Relaxed structures: I4/mcm Cr5B3(112) on Pm-3m TbMg(100)

3 cells of Cr5B3(112) on 10 of TbMg(100), with [1-10] along [010]; the film is strained by +1.4% and −0.9% in the plane and +0.1% along its normal. The learned potential PET-MAD placed the film on the substrate, for up to three pairs of terminations. DFT then relaxed up to 6 Å on each side of the interface, with the rest of the substrate held and the rest of the film rigid, and the same atoms of each slab alone.

The interface (72 B, 120 Cr, 40 Mg and 40 Tb atoms), relaxed in r2SCAN+rVV10:
272
Lattice="7.577 0 0 0 18.9425 0 0 0 40.32" pbc="T T F"
Mg 1.894 1.894 7.03
Mg 5.682 1.894 7.03
Mg 1.894 5.682 7.03
Mg 5.682 5.682 7.03
Mg 1.894 9.471 7.03
Mg 5.682 9.471 7.03
Mg 1.894 13.259 7.03
Mg 5.682 13.259 7.03
Mg 1.894 17.048 7.03
Mg 5.682 17.048 7.03
Tb 3.786 0 8.984
Tb 7.575 0 8.984
Tb 3.786 3.788 8.984
Tb 7.575 3.788 8.984
Tb 3.786 7.577 8.984
Tb 7.575 7.577 8.984
Tb 3.786 11.365 8.984
Tb 7.575 11.365 8.984
Tb 3.786 15.153 8.984
Tb 7.575 15.153 8.984
Mg 1.896 1.894 10.9
Mg 5.684 1.894 10.9
Mg 1.896 5.682 10.9
Mg 5.684 5.682 10.9
Mg 1.896 9.471 10.9
Mg 5.684 9.471 10.9
Mg 1.896 13.259 10.9
Mg 5.684 13.259 10.9
Mg 1.896 17.048 10.9
Mg 5.684 17.048 10.9
Tb 0 0 12.781
Tb 3.788 0 12.781
Tb 0 3.788 12.781
Tb 3.788 3.788 12.781
Tb 0 7.577 12.781
Tb 3.788 7.577 12.781
Tb 0 11.366 12.781
Tb 3.788 11.366 12.781
Tb 0 15.154 12.781
Tb 3.788 15.154 12.781
Mg 1.894 1.894 14.675
Mg 5.683 1.894 14.675
Mg 1.894 5.683 14.675
Mg 5.683 5.683 14.675
Mg 1.894 9.471 14.675
Mg 5.683 9.471 14.675
Mg 1.894 13.26 14.675
Mg 5.683 13.26 14.675
Mg 1.894 17.048 14.675
Mg 5.683 17.048 14.675
Tb 3.789 0.049 16.425
Tb 3.789 3.725 16.443
Tb 3.789 7.617 16.512
Tb 3.789 15.12 16.507
Tb 0.001 0.033 16.557
Tb 0.001 3.752 16.571
Tb 0 7.59 16.622
Tb 0.001 15.128 16.665
Tb 0.001 11.351 16.808
Tb 3.79 11.357 16.78
Mg 2.108 5.542 18.328
Mg 5.472 5.543 18.328
Mg 2.094 17.175 18.34
Mg 5.487 17.174 18.339
Mg 2.117 1.907 18.547
Mg 5.462 1.908 18.547
Mg 2.121 9.248 18.867
Mg 5.46 9.247 18.867
Mg 2.219 13.472 18.917
Mg 5.364 13.472 18.915
Tb 0.004 15.505 20.048
Tb 0 3.854 20.124
Tb 0.002 0.077 20.194
Tb 0.004 7.182 20.163
Tb 0.003 11.461 20.286
Tb 3.792 0.032 20.785
Tb 3.793 6.748 20.801
Tb 3.785 3.675 20.925
Tb 3.793 15.963 20.945
Tb 3.792 11.3 21.068
Cr 1.864 1.651 22.027
Cr 5.721 1.654 22.027
Cr 1.947 8.321 22.031
Cr 5.639 8.321 22.03
Cr 1.929 14.043 22.026
Cr 5.656 14.043 22.026
Cr 0.005 2.841 22.519
Cr 0.004 9.303 22.53
B 0.004 13.272 22.534
Cr 0.004 15.427 22.486
Cr 1.331 5.479 22.562
Cr 6.254 5.478 22.562
Cr 1.334 17.977 22.644
Cr 6.251 17.977 22.644
B 0.004 0.701 22.658
B 0.004 7.163 22.658
Cr 1.322 11.626 22.728
Cr 6.263 11.626 22.728
B 2.918 0.212 23.314
B 4.668 0.212 23.313
B 2.906 6.633 23.291
B 4.68 6.633 23.291
B 2.934 12.749 23.339
B 4.652 12.748 23.339
B 2.003 15.986 23.349
B 5.582 15.986 23.349
Cr 3.793 2.161 23.39
B 1.987 3.479 23.386
B 5.6 3.479 23.387
Cr 3.793 14.691 23.429
Cr 3.793 8.564 23.505
B 1.919 9.764 23.626
B 5.667 9.764 23.626
Cr 3.793 4.678 23.688
Cr 3.793 17.213 23.683
Cr 3.793 10.864 23.822
B 0.004 6.038 24.087
B 0.004 18.605 24.137
B 0.004 12.299 24.169
Cr 1.313 1.377 24.333
Cr 6.273 1.377 24.334
Cr 1.304 7.727 24.345
Cr 6.281 7.726 24.346
Cr 1.304 13.986 24.315
Cr 6.282 13.986 24.315
Cr 0.004 16.406 24.537
Cr 0.005 3.862 24.562
Cr 0.004 10.144 24.66
Cr 1.901 5.408 24.899
Cr 5.685 5.408 24.899
Cr 1.899 18.007 24.933
Cr 5.687 18.007 24.933
Cr 1.895 11.7 24.996
Cr 5.691 11.7 24.996
Cr 3.793 0.592 25.331
Cr 3.793 6.915 25.347
Cr 3.793 13.216 25.35
Cr 2.486 3.039 25.581
Cr 5.1 3.039 25.582
Cr 2.49 15.646 25.589
Cr 5.096 15.646 25.589
Cr 2.484 9.332 25.671
Cr 5.102 9.332 25.672
B 3.793 4.759 25.76
B 3.793 11.062 25.818
B 3.793 17.37 25.76
Cr 0.004 6.163 26.312
Cr 0.004 18.782 26.321
Cr 0.004 12.482 26.357
B 1.906 1.04 26.468
B 5.68 1.041 26.469
B 0.906 4.209 26.463
B 6.68 4.209 26.463
B 1.904 7.338 26.47
B 5.682 7.338 26.47
B 0.902 10.519 26.511
B 6.683 10.519 26.511
B 1.905 13.666 26.472
B 5.681 13.667 26.472
B 0.901 16.82 26.462
B 6.685 16.82 26.462
Cr 0.005 2.238 26.595
Cr 0.004 8.533 26.627
Cr 0.004 14.85 26.614
B 3.792 3.636 27.192
B 3.792 9.95 27.192
B 3.792 16.264 27.192
Cr 2.497 5.348 27.364
Cr 5.091 5.349 27.363
Cr 2.497 11.663 27.364
Cr 5.091 11.663 27.363
Cr 2.497 17.977 27.364
Cr 5.091 17.978 27.363
Cr 3.791 1.487 27.577
Cr 3.791 7.801 27.577
Cr 3.791 14.115 27.577
Cr 1.899 3.008 27.988
Cr 5.688 3.006 27.989
Cr 1.899 9.322 27.988
Cr 5.688 9.32 27.989
Cr 1.899 15.636 27.988
Cr 5.688 15.634 27.989
Cr 0.004 4.524 28.4
Cr 0.004 10.838 28.4
Cr 0.004 17.152 28.4
Cr 1.303 0.663 28.613
Cr 6.282 0.665 28.613
Cr 1.303 6.978 28.613
Cr 6.282 6.979 28.613
Cr 1.303 13.292 28.613
Cr 6.282 13.293 28.613
B 0.005 2.38 28.771
B 0.005 8.694 28.771
B 0.005 15.008 28.771
Cr 3.793 3.801 29.352
Cr 3.793 10.115 29.352
Cr 3.793 16.429 29.352
B 2.894 1.827 29.488
B 4.69 1.826 29.488
B 1.904 4.997 29.534
B 5.682 4.998 29.532
B 2.894 8.141 29.488
B 4.69 8.141 29.488
B 1.904 11.312 29.534
B 5.682 11.312 29.532
B 2.894 14.455 29.488
B 4.69 14.455 29.488
B 1.904 17.626 29.534
B 5.682 17.626 29.532
Cr 3.792 6.181 29.636
Cr 3.792 12.495 29.636
Cr 3.792 18.809 29.636
B 0.004 1.278 30.185
B 0.004 7.592 30.185
B 0.004 13.906 30.185
Cr 1.3 2.997 30.341
Cr 6.286 2.997 30.343
Cr 1.3 9.311 30.341
Cr 6.286 9.311 30.343
Cr 1.3 15.625 30.341
Cr 6.286 15.625 30.343
Cr 0.004 5.456 30.587
Cr 0.004 11.77 30.587
Cr 0.004 18.084 30.587
Cr 1.893 0.667 31.032
Cr 5.693 0.667 31.031
Cr 1.893 6.981 31.032
Cr 5.693 6.981 31.031
Cr 1.893 13.295 31.032
Cr 5.693 13.295 31.031
Cr 3.792 2.262 31.403
Cr 3.792 8.576 31.403
Cr 3.792 14.89 31.403
B 3.793 6.312 31.746
B 3.793 12.626 31.746
B 3.793 18.941 31.746
Cr 2.43 4.628 31.777
Cr 5.155 4.627 31.777
Cr 2.43 10.942 31.777
Cr 5.155 10.942 31.777
Cr 2.43 17.256 31.777
Cr 5.155 17.256 31.777
Cr 0.005 1.445 32.282
Cr 0.005 7.759 32.282
Cr 0.005 14.074 32.282
B 1.844 2.579 32.44
B 5.739 2.577 32.438
Cr 0.004 3.858 32.355
B 1.844 8.893 32.44
B 5.739 8.892 32.438
Cr 0.004 10.172 32.355
B 1.844 15.208 32.44
B 5.739 15.206 32.438
Cr 0.004 16.486 32.355
B 0.857 5.823 32.589
B 6.725 5.823 32.586
B 0.857 12.138 32.589
B 6.725 12.137 32.586
B 0.857 18.452 32.589
B 6.725 18.451 32.586
Cr 2.533 0.719 33.213
Cr 5.051 0.719 33.214
B 3.792 5.354 33.211
Cr 2.533 7.033 33.213
Cr 5.051 7.033 33.214
B 3.792 11.668 33.211
Cr 2.533 13.347 33.213
Cr 5.051 13.348 33.214
B 3.792 17.982 33.211
Cr 3.794 3.145 33.288
Cr 3.794 9.46 33.288
Cr 3.794 15.774 33.288

The strained slab of I4/mcm Cr5B3(112) alone (72 B and 120 Cr atoms), relaxed in r2SCAN+rVV10:
192
Lattice="7.577 0 0 0 18.9425 0 0 0 25.6" pbc="T T F"
Cr 1.954 1.656 7.179
Cr 5.638 1.656 7.179
Cr 1.954 7.97 7.179
Cr 5.638 7.97 7.179
Cr 1.954 14.284 7.179
Cr 5.638 14.284 7.179
B 0.008 0.735 7.603
B 0.008 7.049 7.603
B 0.008 13.364 7.603
Cr 0.007 2.918 7.685
Cr 0.007 9.232 7.685
Cr 0.007 15.546 7.685
Cr 1.316 5.365 7.819
Cr 6.276 5.364 7.819
Cr 1.316 11.679 7.819
Cr 6.276 11.679 7.819
Cr 1.316 17.993 7.819
Cr 6.276 17.993 7.819
B 2.938 0.197 8.341
B 4.654 0.197 8.34
B 2.938 6.512 8.341
B 4.654 6.512 8.34
B 2.938 12.826 8.341
B 4.654 12.826 8.34
Cr 3.796 2.168 8.516
B 1.984 3.416 8.499
B 5.607 3.416 8.499
Cr 3.796 8.483 8.516
B 1.984 9.73 8.499
B 5.607 9.73 8.499
Cr 3.796 14.797 8.516
B 1.984 16.044 8.499
B 5.607 16.044 8.499
Cr 3.796 4.59 8.742
Cr 3.796 10.904 8.742
Cr 3.796 17.219 8.742
B 0.007 6.033 9.24
B 0.007 12.347 9.24
B 0.007 18.661 9.24
Cr 1.32 1.407 9.37
Cr 6.271 1.407 9.37
Cr 1.32 7.721 9.37
Cr 6.271 7.721 9.37
Cr 1.32 14.035 9.37
Cr 6.271 14.035 9.37
Cr 0.007 3.793 9.654
Cr 0.007 10.107 9.655
Cr 0.007 16.421 9.655
Cr 1.9 5.396 10.012
Cr 5.692 5.396 10.011
Cr 1.9 11.71 10.012
Cr 5.692 11.71 10.011
Cr 1.9 18.024 10.012
Cr 5.692 18.024 10.011
Cr 3.796 0.585 10.401
Cr 3.796 6.899 10.401
Cr 3.796 13.213 10.401
Cr 2.495 3.033 10.691
Cr 5.097 3.033 10.691
Cr 2.495 9.347 10.691
Cr 5.097 9.347 10.691
Cr 2.495 15.661 10.691
Cr 5.097 15.661 10.691
B 3.796 4.756 10.837
B 3.796 11.07 10.837
B 3.796 17.384 10.837
Cr 0.007 6.169 11.403
Cr 0.007 12.483 11.403
Cr 0.007 18.797 11.403
B 1.911 1.04 11.534
B 5.681 1.041 11.534
B 1.911 7.354 11.534
B 5.681 7.355 11.534
B 1.911 13.668 11.534
B 5.681 13.669 11.534
B 0.907 4.207 11.551
B 6.685 4.206 11.552
B 0.907 10.521 11.551
B 6.685 10.521 11.552
B 0.907 16.835 11.551
B 6.685 16.835 11.552
Cr 0.008 2.231 11.692
Cr 0.008 8.545 11.692
Cr 0.008 14.859 11.692
B 3.796 3.642 12.26
B 3.796 9.956 12.26
B 3.796 16.27 12.26
Cr 2.5 5.354 12.432
Cr 5.094 5.355 12.431
Cr 2.5 11.669 12.432
Cr 5.094 11.669 12.431
Cr 2.5 17.983 12.432
Cr 5.094 17.984 12.431
Cr 3.795 1.493 12.645
Cr 3.795 7.807 12.645
Cr 3.795 14.121 12.645
Cr 1.902 3.014 13.057
Cr 5.691 3.012 13.058
Cr 1.902 9.328 13.057
Cr 5.691 9.326 13.058
Cr 1.902 15.642 13.057
Cr 5.691 15.64 13.058
Cr 0.007 4.53 13.469
Cr 0.007 10.844 13.469
Cr 0.007 17.159 13.469
Cr 1.306 0.669 13.681
Cr 6.285 0.671 13.681
Cr 1.306 6.984 13.681
Cr 6.285 6.985 13.681
Cr 1.306 13.298 13.681
Cr 6.285 13.299 13.681
B 0.008 2.386 13.839
B 0.008 8.7 13.839
B 0.008 15.014 13.839
Cr 3.796 3.807 14.42
Cr 3.796 10.121 14.42
Cr 3.796 16.435 14.42
B 2.897 1.833 14.557
B 4.693 1.833 14.557
B 1.907 5.003 14.602
B 5.685 5.004 14.6
B 2.897 8.147 14.557
B 4.693 8.147 14.557
B 1.907 11.318 14.602
B 5.685 11.318 14.6
B 2.897 14.461 14.557
B 4.693 14.461 14.557
B 1.907 17.632 14.602
B 5.685 17.632 14.6
Cr 3.795 6.187 14.705
Cr 3.795 12.501 14.705
Cr 3.795 18.815 14.705
B 0.008 1.284 15.254
B 0.008 7.598 15.254
B 0.008 13.912 15.254
Cr 1.304 3.003 15.41
Cr 6.29 3.003 15.411
Cr 1.304 9.317 15.41
Cr 6.29 9.317 15.411
Cr 1.304 15.631 15.41
Cr 6.29 15.631 15.411
Cr 0.007 5.462 15.656
Cr 0.007 11.776 15.656
Cr 0.007 18.09 15.656
Cr 1.896 0.673 16.101
Cr 5.696 0.673 16.1
Cr 1.896 6.987 16.101
Cr 5.696 6.987 16.1
Cr 1.896 13.301 16.101
Cr 5.696 13.301 16.1
Cr 3.795 2.268 16.472
Cr 3.795 8.582 16.472
Cr 3.795 14.896 16.472
B 3.797 0.004 16.814
Cr 2.433 4.634 16.845
Cr 5.158 4.633 16.846
B 3.797 6.318 16.814
Cr 2.433 10.948 16.845
Cr 5.158 10.948 16.846
B 3.797 12.632 16.814
Cr 2.433 17.262 16.845
Cr 5.158 17.262 16.846
Cr 0.008 1.451 17.351
Cr 0.007 3.864 17.423
Cr 0.008 7.765 17.351
Cr 0.007 10.178 17.423
Cr 0.008 14.08 17.351
Cr 0.007 16.492 17.423
B 1.847 2.585 17.509
B 5.742 2.583 17.507
B 1.847 8.899 17.509
B 5.742 8.898 17.507
B 1.847 15.214 17.509
B 5.742 15.212 17.507
B 0.86 5.829 17.657
B 6.728 5.829 17.654
B 0.86 12.144 17.657
B 6.728 12.143 17.654
B 0.86 18.458 17.657
B 6.728 18.457 17.654
Cr 2.536 0.725 18.281
Cr 5.054 0.725 18.282
B 3.795 5.36 18.279
Cr 2.536 7.039 18.281
Cr 5.054 7.04 18.282
B 3.795 11.674 18.279
Cr 2.536 13.353 18.281
Cr 5.054 13.354 18.282
B 3.795 17.988 18.279
Cr 3.797 3.151 18.356
Cr 3.797 9.466 18.356
Cr 3.797 15.78 18.356
